Relaxed structures: amorphous La94Ti6 oxide

A learned potential made each cell by melting and quenching, and DFT then relaxed it at 0 K.

A cell of the glass, with its volume free (La38O61Ti2), relaxed in r2SCAN+rVV10:
101
Lattice="12.0043 0 0 0 12.0043 0 0 0 12.0043" pbc="T T T"
O 11.854 0.001 0.041
La 9.094 2.239 0.026
O 1.761 8.177 0.226
La 7.822 7.937 0.504
La 1.763 10.597 0.514
O 3.939 0.061 0.691
O 8.08 4.376 0.863
O 4.69 4.552 1.141
La 10.122 11.009 1.218
O 10.829 3.126 1.354
O 0.214 5.784 1.44
O 8.158 0.597 1.488
O 2.189 2.895 1.626
O 9.816 7.4 1.742
O 7.005 9.766 1.66
O 11.991 9.55 1.835
O 3.598 7.026 2.131
La 10.072 5.131 2.382
La 6.571 4.687 2.718
O 7.205 7.066 2.704
La 1.432 7.531 2.745
O 1.389 0.021 2.788
La 0.281 2.117 2.905
La 3.608 0.733 2.952
La 3.281 4.409 3.171
La 5.233 8.311 3.187
O 5.05 2.632 3.378
La 7.259 11.528 3.369
O 9.788 10.585 3.516
O 5.01 10.948 3.586
La 9.05 8.267 3.844
O 2.347 9.336 3.868
O 11.088 3.909 4.04
La 0.237 10.492 4.084
O 5.112 5.728 4.27
O 8.182 4.389 4.414
O 2.168 5.994 4.492
O 1.742 3.046 4.552
O 11.12 6.994 4.642
O 11.264 0.812 4.837
O 7.713 9.867 4.97
O 7.819 0.978 5.144
La 9.541 2.684 5.306
O 3.604 0.8 5.371
O 5.026 8.482 5.45
La 0.507 4.878 5.629
La 3.615 10.393 5.564
La 5.607 2.093 5.665
La 9.547 11.411 6.008
La 4 6.332 6.143
O 8.735 7.423 6.127
O 1.358 11.006 6.145
La 1.287 1.37 6.234
O 10.691 9.412 6.2
Ti 10.871 7.577 6.353
La 7.366 5.306 6.597
O 5.157 4.169 6.716
O 11.396 3.066 6.934
O 0.698 7.744 6.86
La 7.071 8.955 6.888
O 8.312 3.123 7.238
O 2.215 4.927 7.416
O 5.881 6.961 7.59
O 10.721 6.145 7.656
O 5.189 1.392 7.838
O 8.092 11.17 7.786
O 3.609 9.849 7.929
La 0.881 9.894 8.073
O 2.245 1.34 8.314
O 11.277 11.574 8.405
La 3.674 3.399 8.532
La 10.123 3.92 8.745
O 8.338 5.623 8.73
La 1.082 6.47 8.803
La 7.287 1.34 8.872
O 8.241 8.448 9.005
Ti 9.447 7.116 9.195
La 3.953 11.803 9.22
La 4.96 8.262 9.329
O 11.046 8.306 9.371
La 9.479 10.431 9.581
O 3.122 7.02 9.686
La 0.504 0.973 9.944
O 8.183 3.127 10.109
O 1.85 10.988 10.137
O 5.583 10.311 10.192
O 4.881 4.264 10.291
O 11.865 5.575 10.448
O 11.005 2.675 10.509
O 5.552 1.251 10.61
O 2.262 2.925 10.626
O 8.389 0.183 10.68
La 7.021 5.02 10.699
O 9.229 6.668 10.927
O 5.766 7.143 11.36
O 9.547 9.441 11.738
La 0.523 3.942 11.896
La 3.653 6.384 11.93
La 11.393 7.649 11.931
La 4.09 2.596 11.974
La 6.312 11.505 11.974

A cell of the glass, with its volume free (La38O61Ti2), relaxed in r2SCAN+rVV10:
101
Lattice="12.0049 0 0 0 12.0049 0 0 0 12.0049" pbc="T T T"
La 11.245 1.554 0.053
La 11.081 9.841 0.109
O 2.432 10.84 0.307
La 4.98 11.761 0.275
O 5.191 9.44 0.529
O 5.031 4.763 0.844
O 4.501 1.988 0.932
O 2.179 5.145 0.897
O 0.446 8.208 1.215
O 1.446 2.145 1.295
O 11.065 5.81 1.337
La 2.909 8.816 1.306
O 9.106 9.775 1.264
O 9.544 2.274 1.499
O 8.168 5.387 1.584
O 11.462 11.727 1.554
O 6.901 11.843 1.786
La 0.18 4.1 2.229
La 9.498 7.435 2.197
La 3.549 3.743 2.381
La 1.808 11.975 2.417
La 6.092 5.987 2.516
La 9.176 11.955 2.494
O 4.177 11.419 2.58
O 4.406 7.761 2.846
O 6.322 3.511 3.129
O 7.422 7.831 3.191
La 5.783 9.706 3.182
O 1.723 9.74 3.328
La 5.826 1.127 3.358
La 8.775 3.719 3.369
La 0.489 7.803 3.63
O 1.113 5.473 3.844
O 4.426 5.209 4.05
O 8.137 1.595 4.088
O 10.032 5.999 4.066
O 11.147 3.129 4.219
O 10.408 8.843 4.165
O 3.776 2.2 4.281
O 6.584 11.325 4.817
O 10.113 11.687 4.786
O 1.542 0.554 4.883
La 3.92 7.156 5.191
O 4.294 9.473 5.155
La 5.697 3.864 5.512
O 7.816 4.835 5.522
La 8.484 7.181 5.608
Ti 10.287 10.019 5.557
La 11.589 5.145 5.659
O 1.713 7.964 5.695
La 2.235 10.376 5.717
Ti 2.947 1.591 5.84
La 11.539 1.551 5.776
La 8.178 0.528 6.149
O 6.224 7.722 6.185
O 8.713 9.699 6.407
O 3.699 0.124 6.632
O 11.784 10.216 6.58
O 1.519 2.55 6.703
La 5.923 9.988 6.727
O 10.674 7.284 6.815
O 4.17 2.68 6.891
O 7.004 2.465 7.12
O 10.613 3.476 7.14
O 4.529 5.587 7.072
O 1.021 5.53 7.527
O 10.008 0.43 7.814
La 0.651 7.894 7.778
La 8.462 4.042 7.859
La 2.887 4.271 7.894
O 6.817 11.779 7.961
O 8.11 6.396 8.053
O 1.881 10.015 8.194
La 5.907 6.924 8.435
La 5.211 1.337 8.555
O 4.85 8.97 8.61
La 11.895 11.461 8.826
La 11.896 3.831 9.181
La 9.613 7.843 9.161
O 11.513 9.194 9.692
La 8.352 11.806 9.705
O 10.961 5.939 9.773
O 0.663 1.589 9.944
O 7.999 9.52 9.891
La 3.237 9.899 9.925
O 3.745 0.315 10.132
O 4.665 3.386 10.085
O 2.023 4.451 10.092
O 8.234 3.62 10.188
O 6.574 0.942 10.716
O 10.48 11.739 10.746
O 6.047 6.759 10.806
O 2.61 7.73 11.045
La 2.624 2.212 11.121
La 3.909 5.698 11.176
O 11.459 3.825 11.523
La 9.429 5.039 11.629
La 0.58 6.395 11.607
O 9.359 7.466 11.578
La 6.394 3.057 11.686
La 7.219 8.561 11.765

A cell of the glass, with its volume free (La38O61Ti2), relaxed in r2SCAN+rVV10:
101
Lattice="11.9778 0 0 0 11.9778 0 0 0 11.9778" pbc="T T T"
O 0.872 4.379 0.061
O 11.395 0.586 0.164
O 9.935 3.225 0.219
O 3.384 6.755 0.214
O 0.431 7.35 0.538
La 1.468 11.53 0.456
La 5.526 5.847 0.751
La 10.662 5.364 0.867
La 2.758 3.286 1.207
Ti 2.129 7.655 1.18
La 7.697 9.243 1.334
O 2.586 9.413 1.334
O 6.502 11.246 1.353
La 9.527 1.171 1.474
La 11.056 9.186 1.504
O 9.438 7.535 1.832
La 4.403 11.109 1.827
O 4.644 4.278 2.262
O 3.517 1.228 2.473
O 9.378 10.842 2.46
O 0.812 11.222 2.747
O 5.165 7.089 2.839
O 1.969 7.257 2.916
O 7.589 1.641 3.014
O 10.134 4.93 3.188
O 1.728 3.783 3.292
O 10.959 1.55 3.564
O 7.149 9.028 3.584
La 5.453 2.509 3.687
La 3.345 5.609 3.927
O 11.52 8.912 3.922
La 1.408 1.402 4.002
La 1.895 9.514 4.039
O 4.544 9.769 4.073
La 9.101 7.384 4.153
Ti 5.593 8.116 4.201
La 9.1 2.966 4.272
La 7.335 11.396 4.294
La 10.748 11.219 4.353
La 11.945 4.704 4.838
O 4.409 4.039 5.244
O 7.002 7.016 5.232
O 5.56 0.808 5.253
O 7.073 3.45 5.294
O 2.188 11.591 5.312
O 9.289 9.555 5.545
O 8.786 0.705 5.631
O 4.474 7.287 5.566
O 10.484 6.44 5.742
O 1.909 5.572 5.833
O 0.837 2.567 5.972
O 10.178 3.74 6.201
La 6.117 5.175 6.287
La 4.299 11.13 6.349
O 1.497 9.099 6.362
O 6.682 10.628 6.517
La 11.26 8.399 6.56
O 11.276 11.557 6.56
La 2.749 3.55 7.054
La 10.808 1.832 7.325
La 6.872 1.88 7.259
La 2.73 7.357 7.359
La 6.518 8.434 7.454
La 8.887 10.809 7.469
La 1.179 11.174 7.756
O 4.879 2.948 7.918
La 9.969 5.403 7.991
O 4.313 9.265 8.015
O 3.209 0.342 8.089
O 8.542 7.282 8.107
O 7.55 4.053 8.178
O 0.086 6.766 8.159
O 3.572 5.412 8.356
O 8.742 0.907 8.534
O 10.959 9.661 8.641
O 11.969 0.622 9.178
O 10.424 3.329 9.171
O 1.895 3.268 9.271
O 5.817 7.084 9.253
O 7.395 9.853 9.307
La 5.601 4.683 9.46
O 2.285 7.829 9.767
La 3.74 1.642 9.87
O 6.187 1.686 9.973
La 11.829 7.993 10.123
La 2.212 5.394 10.336
La 8.424 2.92 10.375
La 8.096 7.476 10.376
La 4.332 8.761 10.369
La 10.357 11.26 10.435
O 10.168 6.304 10.601
La 0.066 2.524 10.74
La 6.672 11.585 10.779
O 4.086 4.201 11.236
O 7.191 5.1 11.218
O 4.285 11.154 11.342
O 8.591 0.696 11.412
O 0.202 10.022 11.371
O 9.392 9.379 11.631
O 2.183 1.595 11.658
O 6.186 8.126 11.923
